Relaxed structures from a DFT study of H2 adsorbed on Ni-terminated δ-Ni2Si(100) (axes b < a < c)

They can include metastable forms and reference structures, such as a clean host or a free molecule. Learned potentials proposed many of the starting structures, and made any amorphous part.

A slab (H2Ni48Si24), relaxed in rev-vdW-DF2 with the first 32 atoms held:
74
Lattice="10.2355 0 0 -0.551 10.2207 0 0 0 22.5" pbc="T T F"
Ni 0.311 1.679 6
Ni 7.85 4.234 6
Ni 5.154 6.789 6
Ni 2.457 9.344 6
Ni 4.737 0.949 6.646
Ni 2.041 3.504 6.646
Ni 9.58 6.059 6.646
Ni 6.883 8.614 6.646
Si 9.008 0.055 6.872
Si 6.311 2.61 6.872
Si 3.615 5.165 6.872
Si 0.918 7.72 6.872
Si 2.542 1.332 7.232
Si -0.155 3.887 7.232
Si 7.384 6.443 7.232
Si 4.687 8.998 7.232
Ni 8.507 2.226 7.459
Ni 5.81 4.782 7.459
Ni 3.114 7.337 7.459
Ni 0.417 9.892 7.459
Ni 6.777 0.401 8.104
Ni 4.081 2.956 8.104
Ni 1.384 5.511 8.104
Ni 8.923 8.067 8.104
Ni 0.762 2.154 8.508
Ni 8.3 4.709 8.508
Ni 5.604 7.264 8.508
Ni 2.907 9.819 8.508
Ni 9.268 0.329 9.154
Ni 6.571 2.884 9.154
Ni 3.874 5.439 9.154
Ni 1.178 7.994 9.154
Si 4.995 1.224 9.343
Si 2.302 3.776 9.343
Si 9.843 6.331 9.328
Si 7.14 8.892 9.329
Si 8.732 2.466 9.787
Si 6.034 5.018 9.79
Si 3.341 7.575 9.787
Si 0.636 10.123 9.796
Ni 2.773 1.576 9.924
Ni 0.081 4.133 9.923
Ni 7.617 6.689 9.907
Ni 4.919 9.246 9.923
Ni 7.187 0.848 10.534
Ni 4.499 3.398 10.539
Ni 1.809 5.946 10.534
Ni 9.325 8.492 10.589
Ni 0.347 1.718 11.042
Ni 7.888 4.273 11.048
Ni 5.191 6.828 11.048
Ni 2.494 9.381 11.042
Ni 4.712 0.925 11.573
Ni 2.018 3.478 11.573
Ni 9.555 6.038 11.552
Ni 6.862 8.588 11.553
Ni 8.475 2.195 12.215
Si -0.176 3.869 12.249
Ni 5.785 4.755 12.219
Si 7.373 6.43 12.227
Ni 3.085 7.303 12.216
Si 0.849 7.648 12.231
Si 4.67 8.976 12.249
Ni 0.394 9.868 12.221
Si 8.388 10.201 12.23
Si 2.524 1.314 12.255
Si 6.238 2.538 12.279
Si 3.546 5.087 12.28
Ni 6.739 0.356 12.885
Ni 4.04 2.913 12.903
Ni 1.341 5.471 12.885
Ni 8.894 8.035 12.982
H 8.584 7.698 14.553
H 9.151 8.323 14.57

A slab (H2Ni48Si24), relaxed in rev-vdW-DF2 with the first 32 atoms held:
74
Lattice="10.2355 0 0 -0.551 10.2207 0 0 0 22.5" pbc="T T F"
Ni 0.311 1.679 6
Ni 7.85 4.234 6
Ni 5.154 6.789 6
Ni 2.457 9.344 6
Ni 4.737 0.949 6.646
Ni 2.041 3.504 6.646
Ni 9.58 6.059 6.646
Ni 6.883 8.614 6.646
Si 9.008 0.055 6.872
Si 6.311 2.61 6.872
Si 3.615 5.165 6.872
Si 0.918 7.72 6.872
Si 2.542 1.332 7.232
Si -0.155 3.887 7.232
Si 7.384 6.443 7.232
Si 4.687 8.998 7.232
Ni 8.507 2.226 7.459
Ni 5.81 4.782 7.459
Ni 3.114 7.337 7.459
Ni 0.417 9.892 7.459
Ni 6.777 0.401 8.104
Ni 4.081 2.956 8.104
Ni 1.384 5.511 8.104
Ni 8.923 8.067 8.104
Ni 0.762 2.154 8.508
Ni 8.3 4.709 8.508
Ni 5.604 7.264 8.508
Ni 2.907 9.819 8.508
Ni 9.268 0.329 9.154
Ni 6.571 2.884 9.154
Ni 3.874 5.439 9.154
Ni 1.178 7.994 9.154
Si 4.998 1.221 9.343
Si 2.304 3.775 9.329
Si 9.836 6.336 9.328
Si 7.14 8.889 9.343
Si 8.731 2.463 9.79
Si 6.037 5.02 9.786
Si 3.333 7.568 9.795
Si 0.643 10.132 9.786
Ni 2.777 1.577 9.923
Ni 0.079 4.134 9.907
Ni 7.616 6.691 9.923
Ni 4.919 9.242 9.925
Ni 7.196 0.843 10.54
Ni 4.506 3.391 10.534
Ni 9.334 8.514 10.534
Ni 1.787 5.936 10.589
Ni 0.35 1.719 11.048
Ni 7.888 4.274 11.048
Ni 5.192 6.827 11.042
Ni 2.492 9.384 11.042
Ni 4.716 0.923 11.573
Ni 2.016 3.483 11.553
Ni 9.56 6.034 11.553
Ni 6.859 8.591 11.573
Si 2.522 1.315 12.249
Ni 8.482 2.201 12.219
Si -0.166 3.877 12.227
Ni 5.782 4.749 12.216
Si 3.546 5.094 12.23
Si 7.369 6.421 12.249
Ni 3.093 7.315 12.22
Si 0.851 7.649 12.23
Ni 0.386 9.862 12.216
Si 6.244 2.534 12.279
Si 4.671 8.981 12.255
Si 8.384 10.204 12.279
Ni 6.738 0.359 12.902
Ni 4.039 2.917 12.885
Ni 8.886 8.023 12.885
Ni 1.356 5.482 12.981
H 1.038 5.148 14.553
H 1.619 5.759 14.572
